Relaxed structures: Pm-3m LaPb3(100) on Fd-3m Si(100)

5 cells of LaPb3(100) on 8 of Si(100), with [02-1] along [001]; the film is strained by −1.3% and −1.3% in the plane and +1.9% along its normal. The learned potential PET-MAD placed the film on the substrate, for up to three pairs of terminations. DFT then relaxed up to 6 Å on each side of the interface, with the rest of the substrate held and the rest of the film rigid, and the same atoms of each slab alone.

The interface (16 H, 15 La, 45 Pb and 136 Si atoms), relaxed in r2SCAN+rVV10:
212
Lattice="7.6806 7.6806 0 -7.6806 7.6806 0 0 0 51.2" pbc="T T F"
H -1.917 5.5 6.625
H 1.923 5.5 6.625
H -5.758 9.34 6.625
H -1.918 9.34 6.625
H 1.923 9.34 6.625
H 5.763 9.34 6.625
H -1.917 13.18 6.625
H 1.923 13.18 6.625
H -1.926 3.691 7.775
H 1.915 3.691 7.775
H -5.766 7.531 7.775
H -1.926 7.531 7.775
H 1.915 7.531 7.775
H 5.755 7.531 7.775
H -1.926 11.371 7.775
H 1.915 11.371 7.775
Si -1.92 2.223 7.999
Si 1.92 2.223 7.999
Si -5.761 6.063 7.999
Si -1.92 6.063 7.999
Si 1.92 6.063 7.999
Si 5.76 6.063 7.999
Si -1.92 9.904 7.999
Si 1.92 9.904 7.999
Si -0.001 1.895 9.29
Si -3.842 5.736 9.29
Si -0.001 5.736 9.29
Si 3.839 5.736 9.29
Si -3.842 9.576 9.29
Si -0.001 9.576 9.29
Si 3.839 9.576 9.29
Si -0.001 13.416 9.29
Si 0 3.818 10.647
Si -3.84 7.658 10.647
Si 0 7.658 10.647
Si 3.84 7.658 10.647
Si -3.84 11.499 10.647
Si 0 11.499 10.647
Si 3.84 11.498 10.647
Si 0 15.339 10.647
Si -1.92 3.842 12.003
Si 1.92 3.842 12.003
Si -5.761 7.683 12.003
Si -1.921 7.683 12.003
Si 1.92 7.683 12.003
Si 5.76 7.683 12.003
Si -1.92 11.523 12.003
Si 1.92 11.523 12.003
Si -1.92 1.92 13.357
Si 1.92 1.92 13.357
Si -5.76 5.76 13.357
Si -1.92 5.76 13.357
Si 1.92 5.76 13.357
Si 5.76 5.76 13.357
Si -1.92 9.601 13.357
Si 1.92 9.601 13.357
Si 0 1.92 14.715
Si -3.84 5.76 14.715
Si 0 5.76 14.715
Si 3.84 5.76 14.715
Si -3.84 9.601 14.715
Si 0 9.601 14.715
Si 3.84 9.601 14.715
Si 0 13.441 14.715
Si 0 0 16.073
Si -3.84 3.84 16.073
Si 0 3.84 16.073
Si 3.84 3.84 16.073
Si -3.84 7.681 16.073
Si 0 7.681 16.073
Si 3.84 7.681 16.073
Si 0 11.521 16.073
Si -1.92 3.84 17.431
Si 1.92 3.84 17.431
Si -5.76 7.681 17.431
Si -1.92 7.681 17.431
Si 1.92 7.681 17.431
Si 5.76 7.681 17.431
Si -1.92 11.521 17.431
Si 1.92 11.521 17.431
Si -1.92 1.92 18.788
Si 1.92 1.92 18.788
Si -5.76 5.76 18.788
Si -1.92 5.76 18.788
Si 1.92 5.76 18.788
Si 5.76 5.76 18.788
Si -1.92 9.601 18.788
Si 1.92 9.601 18.788
Si 0 1.92 20.146
Si -3.84 5.76 20.146
Si 0 5.76 20.146
Si 3.84 5.76 20.146
Si -3.84 9.601 20.146
Si 0 9.601 20.146
Si 3.84 9.601 20.146
Si 0 13.441 20.146
Si 0 0 21.504
Si -3.84 3.84 21.504
Si 0 3.84 21.504
Si 3.84 3.84 21.504
Si -3.84 7.681 21.504
Si 0 7.681 21.504
Si 3.84 7.681 21.504
Si 0 11.521 21.504
Si -1.92 3.84 22.862
Si 1.92 3.84 22.862
Si -5.76 7.681 22.862
Si -1.92 7.681 22.862
Si 1.92 7.681 22.862
Si 5.76 7.681 22.862
Si -1.92 11.521 22.862
Si 1.92 11.521 22.862
Si -1.92 1.92 24.219
Si 1.92 1.92 24.219
Si -5.76 5.76 24.219
Si -1.92 5.76 24.219
Si 1.92 5.76 24.219
Si 5.76 5.76 24.219
Si -1.92 9.601 24.219
Si 1.92 9.601 24.219
Si 0.001 1.925 25.535
Si 0.008 5.755 25.523
Si 0 9.597 25.516
Si -0.003 13.446 25.508
Si -3.843 5.749 25.636
Si 3.835 5.758 25.641
Si -3.843 9.599 25.642
Si 3.841 9.599 25.645
Si 0.011 7.675 26.823
Si -0.017 11.529 26.802
Si 0.005 15.351 26.833
Si -0.003 3.848 26.857
Si -3.818 7.666 27.031
Si 3.817 3.843 27.053
Si 3.842 7.674 27.051
Si 3.815 11.517 27.058
Si -1.838 3.803 28.313
Si -1.799 7.582 28.286
Si 5.866 7.572 28.31
Si -5.837 7.695 28.284
Si 1.826 7.782 28.303
Si -1.835 11.42 28.267
Si 1.772 11.581 28.298
Si 1.808 3.933 28.352
Si -1.199 1.852 29.489
Si 1.198 1.93 29.501
Si -1.26 9.492 29.512
Si -1.254 5.687 29.648
Si 1.255 5.913 29.591
Si 1.122 9.704 29.561
Si -1.269 13.295 29.556
Si 1.276 13.496 29.625
Pb 4.117 5.737 31.534
Pb -5.047 8.829 31.742
La 7.168 7.391 31.838
Pb -2.254 2.759 31.878
La 0.993 4.139 31.919
La -3.713 5.772 31.887
Pb -0.638 7.375 32.032
La 2.545 8.605 31.981
Pb 0.979 11.741 32.023
La -2.185 10.49 32.161
Pb 0.186 1.908 34.383
Pb -1.329 5.052 34.396
Pb -6.009 6.511 34.395
Pb 1.783 6.476 34.422
Pb 4.833 8.158 34.4
Pb -1.483 12.807 34.404
Pb 3.191 3.413 34.473
Pb -2.904 8.006 34.469
Pb 0.184 9.581 34.505
Pb 3.192 11.187 34.461
Pb -2.141 2.7 36.956
La 0.931 4.236 36.956
La -3.677 5.772 36.956
Pb 4.003 5.772 36.956
Pb -0.605 7.309 36.956
La 7.075 7.309 36.956
Pb -5.214 8.845 36.956
La 2.467 8.845 36.956
La -2.141 10.381 36.956
Pb 0.931 11.917 36.956
Pb 0.163 1.932 39.464
Pb 3.235 3.468 39.464
Pb -1.373 5.004 39.464
Pb -5.982 6.54 39.464
Pb 1.699 6.54 39.464
Pb -2.909 8.077 39.464
Pb 4.771 8.077 39.464
Pb 0.163 9.613 39.464
Pb 3.235 11.149 39.464
Pb -1.373 12.685 39.464
La 0.92 4.235 41.829
La -3.688 5.771 41.829
La 7.065 7.307 41.829
La 2.457 8.843 41.829
La -2.152 10.379 41.829
Pb -2.146 2.7 42.356
Pb 3.998 5.772 42.356
Pb -0.61 7.308 42.356
Pb -5.218 8.844 42.356
Pb 0.926 11.917 42.356
Pb 0.164 1.935 44.64
Pb 1.7 6.544 44.64
Pb -2.908 8.08 44.64
Pb 3.236 11.152 44.64
Pb -1.372 12.688 44.64
Pb 3.229 3.467 44.651
Pb -1.379 5.003 44.651
Pb -5.988 6.539 44.651
Pb 4.765 8.075 44.651
Pb 0.157 9.611 44.651

The strained slab of Pm-3m LaPb3(100) alone (15 La and 45 Pb atoms), relaxed in r2SCAN+rVV10:
60
Lattice="7.6806 7.6806 0 -7.6806 7.6806 0 0 0 25.92" pbc="T T F"
Pb -2.139 2.675 6.452
Pb 4.006 5.747 6.455
Pb -0.602 7.283 6.453
Pb -5.21 8.82 6.452
Pb 0.934 11.892 6.451
La 0.933 4.21 6.778
La -3.675 5.747 6.777
La 7.079 7.284 6.778
La 2.469 8.82 6.778
La -2.137 10.355 6.778
Pb 0.17 1.906 9.088
Pb 3.241 3.444 9.087
Pb -1.368 4.98 9.087
Pb -5.976 6.517 9.088
Pb 1.705 6.515 9.087
Pb -2.902 8.051 9.087
Pb 4.777 8.053 9.087
Pb 0.169 9.589 9.088
Pb 3.241 11.123 9.088
Pb -1.366 12.659 9.087
Pb -2.135 2.675 11.604
La 0.937 4.211 11.604
La -3.671 5.747 11.604
Pb 4.01 5.747 11.604
Pb -0.599 7.283 11.604
La 7.082 7.283 11.604
Pb -5.207 8.819 11.604
La 2.474 8.819 11.604
La -2.135 10.356 11.604
Pb 0.937 11.892 11.604
Pb 0.169 1.907 14.111
Pb 3.242 3.443 14.111
Pb -1.367 4.979 14.111
Pb -5.975 6.515 14.111
Pb 1.706 6.515 14.111
Pb -2.903 8.051 14.111
Pb 4.778 8.051 14.111
Pb 0.169 9.588 14.111
Pb 3.242 11.124 14.111
Pb -1.367 12.66 14.111
La 0.927 4.209 16.477
La -3.681 5.745 16.477
La 7.071 7.282 16.477
La 2.463 8.818 16.477
La -2.145 10.354 16.477
Pb -2.14 2.675 17.003
Pb 4.005 5.747 17.003
Pb -0.604 7.283 17.003
Pb -5.212 8.819 17.003
Pb 0.933 11.891 17.003
Pb 0.171 1.91 19.287
Pb 3.235 3.441 19.298
Pb -1.373 4.978 19.298
Pb -5.981 6.514 19.298
Pb 1.707 6.519 19.287
Pb 4.771 8.05 19.298
Pb -2.902 8.055 19.287
Pb 0.163 9.586 19.298
Pb 3.243 11.127 19.287
Pb -1.365 12.663 19.287

The interface (16 H, 15 La, 45 Pb and 136 Si atoms), relaxed in r2SCAN+rVV10:
212
Lattice="7.6806 7.6806 0 -7.6806 7.6806 0 0 0 51.2" pbc="T T F"
H -1.917 5.5 6.636
H 1.923 5.5 6.636
H -5.758 9.34 6.636
H -1.918 9.34 6.636
H 1.923 9.34 6.636
H 5.763 9.34 6.636
H -1.917 13.18 6.636
H 1.923 13.18 6.636
H -1.926 3.691 7.786
H 1.915 3.691 7.786
H -5.766 7.531 7.786
H -1.926 7.531 7.786
H 1.915 7.531 7.786
H 5.755 7.531 7.786
H -1.926 11.371 7.786
H 1.915 11.371 7.786
Si -1.92 2.223 8.01
Si 1.92 2.223 8.01
Si -5.761 6.063 8.01
Si -1.92 6.063 8.01
Si 1.92 6.063 8.01
Si 5.76 6.063 8.01
Si -1.92 9.904 8.01
Si 1.92 9.904 8.01
Si -0.001 1.895 9.301
Si -3.842 5.736 9.301
Si -0.001 5.736 9.301
Si 3.839 5.736 9.301
Si -3.842 9.576 9.301
Si -0.001 9.576 9.301
Si 3.839 9.576 9.301
Si -0.001 13.416 9.301
Si 0 3.818 10.657
Si -3.84 7.658 10.657
Si 0 7.658 10.657
Si 3.84 7.658 10.657
Si -3.84 11.499 10.657
Si 0 11.499 10.657
Si 3.84 11.498 10.657
Si 0 15.339 10.657
Si -1.92 3.842 12.013
Si 1.92 3.842 12.013
Si -5.761 7.683 12.013
Si -1.921 7.683 12.013
Si 1.92 7.683 12.013
Si 5.76 7.683 12.013
Si -1.92 11.523 12.013
Si 1.92 11.523 12.013
Si -1.92 1.92 13.368
Si 1.92 1.92 13.368
Si -5.76 5.76 13.368
Si -1.92 5.76 13.368
Si 1.92 5.76 13.368
Si 5.76 5.76 13.368
Si -1.92 9.601 13.368
Si 1.92 9.601 13.368
Si 0 1.92 14.726
Si -3.84 5.76 14.726
Si 0 5.76 14.726
Si 3.84 5.76 14.726
Si -3.84 9.601 14.726
Si 0 9.601 14.726
Si 3.84 9.601 14.726
Si 0 13.441 14.726
Si 0 0 16.083
Si -3.84 3.84 16.083
Si 0 3.84 16.083
Si 3.84 3.84 16.083
Si -3.84 7.681 16.083
Si 0 7.681 16.083
Si 3.84 7.681 16.083
Si 0 11.521 16.083
Si -1.92 3.84 17.441
Si 1.92 3.84 17.441
Si -5.76 7.681 17.441
Si -1.92 7.681 17.441
Si 1.92 7.681 17.441
Si 5.76 7.681 17.441
Si -1.92 11.521 17.441
Si 1.92 11.521 17.441
Si -1.92 1.92 18.799
Si 1.92 1.92 18.799
Si -5.76 5.76 18.799
Si -1.92 5.76 18.799
Si 1.92 5.76 18.799
Si 5.76 5.76 18.799
Si -1.92 9.601 18.799
Si 1.92 9.601 18.799
Si 0 1.92 20.157
Si -3.84 5.76 20.157
Si 0 5.76 20.157
Si 3.84 5.76 20.157
Si -3.84 9.601 20.157
Si 0 9.601 20.157
Si 3.84 9.601 20.157
Si 0 13.441 20.157
Si 0 0 21.514
Si -3.84 3.84 21.514
Si 0 3.84 21.514
Si 3.84 3.84 21.514
Si -3.84 7.681 21.514
Si 0 7.681 21.514
Si 3.84 7.681 21.514
Si 0 11.521 21.514
Si -1.92 3.84 22.872
Si 1.92 3.84 22.872
Si -5.76 7.681 22.872
Si -1.92 7.681 22.872
Si 1.92 7.681 22.872
Si 5.76 7.681 22.872
Si -1.92 11.521 22.872
Si 1.92 11.521 22.872
Si -1.92 1.92 24.23
Si 1.92 1.92 24.23
Si -5.76 5.76 24.23
Si -1.92 5.76 24.23
Si 1.92 5.76 24.23
Si 5.76 5.76 24.23
Si -1.92 9.601 24.23
Si 1.92 9.601 24.23
Si -3.843 5.774 25.535
Si 3.839 5.769 25.524
Si -3.837 9.586 25.536
Si 3.842 9.59 25.524
Si -0.007 1.907 25.65
Si 0.006 5.773 25.651
Si -0.01 9.6 25.654
Si 0.01 13.443 25.654
Si 3.843 3.843 26.817
Si 3.836 11.517 26.817
Si -3.841 7.68 26.884
Si 3.84 7.68 26.851
Si -0.001 3.84 27.027
Si -0.007 7.688 27.079
Si -0.001 11.521 27.056
Si 0.005 15.354 27.08
Si -2.016 3.829 28.269
Si 2.015 3.849 28.269
Si 5.66 7.641 28.331
Si 2.018 7.719 28.33
Si -2.026 11.53 28.299
Si 2.024 11.51 28.299
Si -2.015 7.648 28.371
Si -5.667 7.712 28.37
Si 2.513 5.771 29.528
Si 5.164 9.589 29.529
Si -5.135 5.749 29.564
Si -2.705 5.688 29.556
Si 4.949 5.73 29.567
Si -2.55 9.611 29.564
Si 2.728 9.63 29.566
Si -4.979 9.671 29.556
Pb 0.932 6.045 31.844
Pb -0.923 9.231 31.84
Pb 0.901 13.803 31.833
Pb -0.95 1.626 31.85
Pb 2.187 3.011 32.063
Pb -2.216 4.659 32.065
Pb -3.854 7.678 32.105
Pb 3.828 7.676 32.14
Pb 2.155 10.649 32.067
Pb -2.182 12.382 32.069
Pb -4.618 5.42 34.437
Pb -3.093 9.935 34.44
Pb 6.076 6.95 34.512
Pb 1.575 8.4 34.512
Pb -0.015 3.839 34.618
La -6.218 8.422 34.649
La -0.013 11.517 34.611
La 3.056 5.319 34.683
La -1.495 6.932 34.651
La 4.595 10.035 34.683
Pb -0.782 1.532 37.092
Pb 2.29 3.068 37.092
Pb -2.318 4.604 37.092
Pb 0.754 6.14 37.092
Pb -3.854 7.676 37.092
Pb 3.826 7.676 37.092
Pb -0.782 9.213 37.092
Pb 2.29 10.749 37.092
Pb -2.318 12.285 37.092
Pb 0.754 13.821 37.092
Pb -0.014 3.836 39.599
Pb -4.623 5.372 39.599
La 3.058 5.372 39.599
La -1.55 6.908 39.599
Pb 6.13 6.908 39.599
La -6.159 8.445 39.599
Pb 1.522 8.444 39.599
Pb -3.086 9.981 39.599
La 4.594 9.981 39.599
La -0.014 11.517 39.599
Pb -0.78 1.537 42.072
Pb 2.291 3.071 42.073
Pb -2.318 4.607 42.073
Pb 0.756 6.146 42.072
Pb -3.852 7.682 42.072
Pb 3.827 7.679 42.073
Pb -0.782 9.215 42.073
Pb 2.293 10.754 42.072
Pb -2.316 12.29 42.072
Pb 0.754 13.824 42.073
La 3.052 5.371 44.382
La -1.556 6.907 44.382
La -6.165 8.443 44.382
La 4.588 9.979 44.382
La -0.02 11.515 44.382
Pb -0.019 3.834 44.605
Pb -4.627 5.37 44.605
Pb 6.125 6.906 44.605
Pb 1.517 8.442 44.605
Pb -3.091 9.978 44.605

The strained slab of Pm-3m LaPb3(100) alone (15 La and 45 Pb atoms), relaxed in r2SCAN+rVV10:
60
Lattice="7.6806 7.6806 0 -7.6806 7.6806 0 0 0 25.92" pbc="T T F"
Pb -0.782 1.534 6.607
Pb 2.289 3.07 6.601
Pb -2.319 4.608 6.602
Pb 0.753 6.145 6.607
Pb -3.856 7.68 6.606
Pb 3.825 7.679 6.601
Pb -0.782 9.215 6.601
Pb 2.29 10.751 6.607
Pb -2.32 12.289 6.607
Pb 0.752 13.826 6.601
Pb -0.014 3.838 8.899
Pb -4.623 5.375 8.899
Pb 6.13 6.911 8.9
Pb 1.522 8.446 8.899
Pb -3.086 9.982 8.899
La 3.059 5.374 9.41
La -1.55 6.91 9.41
La -6.158 8.448 9.41
La 4.595 9.984 9.41
La -0.014 11.52 9.41
Pb -0.781 1.534 11.797
Pb 2.291 3.07 11.797
Pb -2.317 4.607 11.797
Pb 0.755 6.143 11.797
Pb -3.853 7.679 11.797
Pb 3.827 7.679 11.797
Pb -0.781 9.215 11.797
Pb 2.291 10.751 11.797
Pb -2.317 12.287 11.797
Pb 0.755 13.823 11.797
Pb -0.013 3.838 14.304
Pb -4.621 5.375 14.304
La 3.059 5.375 14.304
La -1.549 6.911 14.304
Pb 6.132 6.911 14.304
La -6.157 8.447 14.304
Pb 1.523 8.447 14.304
Pb -3.085 9.983 14.304
La 4.596 9.983 14.304
La -0.013 11.519 14.304
Pb -0.778 1.54 16.777
Pb 2.292 3.073 16.778
Pb -2.316 4.609 16.778
Pb 0.758 6.148 16.777
Pb -3.85 7.684 16.777
Pb 3.828 7.681 16.778
Pb -0.78 9.217 16.778
Pb 2.294 10.756 16.777
Pb -2.314 12.293 16.777
Pb 0.756 13.826 16.778
La 3.053 5.373 19.087
La -1.555 6.909 19.087
La -6.163 8.445 19.087
La 4.589 9.981 19.087
La -0.019 11.518 19.087
Pb -0.018 3.836 19.31
Pb -4.626 5.372 19.31
Pb 6.127 6.908 19.31
Pb 1.518 8.444 19.31
Pb -3.09 9.981 19.31
